Relaxed surfaces of PbNd2S4 (I-42d)

Miller indices refer to the conventional cell with roughly a = 8.7 Å, c = 8.7 Å. A slab's termination, or an adsorbate's site, needn't be the most stable one. Unless it was free, the lattice is the bulk crystal's, which may come from another functional.

A (100) slab (12 Nd, 6 Pb and 24 S atoms), relaxed in r2SCAN:
42
Lattice="8.681 0 0 0 8.7011 0 0 0 28.5716" pbc="T T F"
Pb 1.938 4.91 7.711
S 8.076 5.512 8.349
S 2.83 7.328 8.379
S 4.84 3.762 9.23
Nd 5.494 6.519 9.188
S 6.004 0.577 9.323
Nd 7.52 3.091 9.948
Nd 3.321 1.235 9.957
S 1.675 3.78 10.232
S 0.571 0.737 10.638
Nd 1.071 6.586 10.824
S 7.06 5.888 11.498
S 3.812 7.106 11.501
Pb 4.273 4.321 12.094
Pb 6.609 8.684 12.063
S 3.787 1.475 12.717
S 7.056 2.858 12.741
Nd 1.067 2.06 13.313
S 1.645 4.888 13.527
S 0.547 7.97 13.646
Nd 7.596 5.465 14.286
Nd 3.255 7.402 14.286
S 5.963 7.97 14.925
S 4.866 4.888 15.044
Nd 5.444 2.06 15.259
S 8.135 2.858 15.831
S 2.724 1.475 15.855
Pb 2.238 4.321 16.477
Pb 8.583 8.684 16.509
S 8.132 5.888 17.073
S 2.699 7.106 17.071
Nd 5.44 6.586 17.748
S 5.939 0.737 17.934
S 4.835 3.78 18.339
Nd 3.19 1.235 18.614
Nd 7.672 3.091 18.624
S 0.507 0.577 19.248
S 1.671 3.762 19.342
Nd 1.017 6.519 19.384
S 7.116 5.512 20.223
S 3.681 7.328 20.192
Pb 4.573 4.91 20.86

A (100) slab (12 Nd, 6 Pb and 24 S atoms), relaxed in r2SCAN with the first 14 atoms held:
42
Lattice="8.681 0 0 0 8.7011 0 0 0 27.9213" pbc="T T F"
Pb 6.511 0 12.111
Pb 4.34 4.351 12.111
S 3.823 1.511 12.761
S 7.028 2.839 12.761
Nd 1.085 2.175 13.269
S 1.653 5.001 13.622
S 0.517 8.051 13.622
Nd 7.596 5.509 14.286
Nd 3.255 7.543 14.286
S 4.858 5.001 14.95
S 5.994 8.051 14.95
Nd 5.426 2.175 15.303
S 2.687 1.511 15.811
S 8.164 2.839 15.811
Pb 2.163 4.74 7.83
Pb 0.007 8.312 7.83
S 8.032 5.731 8.143
S 2.819 7.321 8.143
S 6.08 0.586 8.929
S 4.772 3.764 8.929
Nd 5.426 6.526 9.133
Nd 3.433 1.193 10.01
Nd 7.418 3.157 10.01
S 0.632 0.597 10.286
S 1.538 3.753 10.286
Nd 1.085 6.526 11.186
S 7.016 5.806 11.365
S 3.836 7.245 11.365
Pb 2.355 4.381 16.721
Pb 8.496 8.671 16.721
S 8.051 5.908 17.08
S 2.8 7.143 17.08
S 5.941 0.64 17.882
S 4.91 3.711 17.882
Nd 5.426 6.526 18.599
Nd 3.202 1.183 18.675
Nd 7.649 3.168 18.675
S 0.451 0.599 19.27
S 1.719 3.752 19.27
Nd 1.085 6.526 19.482
S 7.288 5.413 20.331
S 3.563 7.639 20.331

A (112) slab (12 Nd, 6 Pb and 24 S atoms), relaxed in r2SCAN with the first 18 atoms held:
42
Lattice="7.5295 0 0 0 12.3052 0 0 0 25.8451" pbc="T T F"
S 6.455 4.624 10.992
S 2.69 10.757 10.992
S 0.273 0.609 11.307
S 4.038 2.467 11.307
S 1.695 7.7 11.694
S 5.46 7.681 11.694
Nd 3.704 5.434 12.237
Nd 7.468 9.948 12.237
Nd 2.528 0.719 13.066
Nd 6.293 2.357 13.066
S 1.54 3.685 13.069
S 5.304 11.696 13.069
Pb 7.506 6.153 13.539
Pb 3.742 9.229 13.539
S 5.192 4.605 14.538
S 1.427 10.777 14.538
S 2.775 6.762 14.853
S 6.54 8.62 14.853
S 5.739 6.364 7.81
S 1.974 9.017 7.81
S 2.976 1.367 8.125
S 6.741 1.709 8.125
Nd 4.964 3.859 8.78
Nd 1.199 11.523 8.78
Nd 0.337 7.212 9.271
Nd 4.102 8.169 9.271
S 2.785 5.547 9.48
S 6.549 9.835 9.48
Pb 4.921 0.259 9.729
Pb 1.156 2.817 9.729
S 0.376 1.546 15.475
S 4.141 1.53 15.475
Nd 2.32 3.944 15.75
Nd 6.085 11.437 15.75
Nd 4.991 6.911 16.521
Nd 1.226 8.471 16.521
S 0.09 5.782 16.892
S 3.855 9.599 16.892
Pb 5.89 3.39 17.036
Pb 2.125 11.991 17.036
S 3.8 4.864 17.941
S 0.036 10.517 17.941

A (110) slab (16 Nd, 8 Pb and 32 S atoms), relaxed in r2SCAN with the first 18 atoms held:
56
Lattice="7.5295 0 0 -2.4789 14.1869 0 0 0 27.8252" pbc="T T F"
S 2.713 2.547 12.384
S 3.976 6.094 12.365
S 5.238 9.64 12.384
S -1.028 13.187 12.365
Nd -0.038 1.301 13.194
Nd 2.487 8.395 13.194
S 6.59 4.016 13.304
S 1.586 11.11 13.304
Pb 3.765 0 13.913
Pb -1.239 7.093 13.913
S 1.559 5.779 14.522
S 4.084 12.872 14.522
Nd 3.814 4.019 14.632
Nd -1.19 11.112 14.632
S 1.718 1.845 15.441
S 4.243 8.938 15.441
S 5.483 1.845 15.46
S 0.479 8.938 15.46
Pb 1.716 3.57 7.847
S 3.922 2.052 8.272
S -1.025 9.145 8.344
Nd 6.104 0.366 8.82
Nd 1.086 7.615 8.937
S 2.949 5.499 9.23
S 1.829 12.557 9.233
S -1.934 12.777 9.196
S -0.711 5.485 9.273
S 0.4 2.315 9.905
Nd 2.568 0.436 10.219
Nd 5.117 7.678 10.23
S 2.814 9.307 10.218
Pb -0.114 10.863 10.395
Pb 4.997 3.776 10.589
S 5.396 0.516 11.485
Nd 3.708 11.87 11.473
Nd 1.21 4.84 11.606
S 0.298 7.557 11.588
Nd 0.085 4.046 16.275
S 5.266 5.725 16.303
Nd 2.609 11.087 16.289
S 0.325 12.897 16.26
Pb 4.868 14.124 17.172
Pb 2.36 7.379 17.492
Nd 3.698 1.209 17.561
Nd -1.32 8.459 17.642
S 5.355 11.173 17.596
S 2.723 3.875 17.941
S 2.632 13.138 18.529
S 6.357 2.603 18.619
S 0.109 6.011 18.596
S 1.173 9.66 18.638
Nd 0.091 12.091 18.93
Nd 5.071 5.11 18.957
S 4.304 7.613 19.509
S 1.804 0.506 19.557
Pb 1.062 3.069 19.992

A (211) slab (12 Nd, 6 Pb and 24 S atoms), relaxed in r2SCAN with the first 18 atoms held:
42
Lattice="7.5295 0 0 -0.0232 12.2909 0 0 0 26.1118" pbc="T T F"
S 4.061 2.383 11.078
S 0.3 8.519 11.084
S 1.563 4.518 11.25
S 5.215 6.25 11.311
S 2.957 11.468 11.847
S 6.722 11.478 11.864
Nd 5.054 9.181 12.235
Pb 1.263 1.549 12.263
S 2.798 7.603 13.02
S 6.478 3.19 13.103
Nd 3.727 4.673 13.18
Pb 0 6.16 13.151
Nd 4.99 0.783 13.537
Nd 1.289 10.001 13.653
S 2.825 2.378 14.634
S 6.563 8.533 14.629
S 4.065 10.668 14.801
S 0.211 0.11 14.862
S 2.771 0.404 7.967
S 0.555 5.386 8.332
S 4.279 5.011 8.358
Pb 6.02 7.104 8.639
Nd 2.368 3.057 8.864
S 0.028 1.496 9.446
S 3.719 9.273 9.452
Pb 4.796 12.204 9.533
Nd 1.259 11.038 9.795
Nd 2.467 6.881 10.075
Nd 6.352 3.862 10.206
S 5.361 5.439 15.249
S 1.696 5.408 15.784
Nd 0.015 3.057 16.094
Pb 3.478 8.011 16.058
S 5.263 1.27 16.629
Nd 6.243 10.711 16.608
Pb 2.533 0.177 16.813
S 1.203 9.424 16.858
Nd 7.02 6.882 17.019
Nd 3.899 3.725 17.073
S 1.735 2.339 18.135
S 5.192 8.682 18.111
S 6.293 4.498 18.241
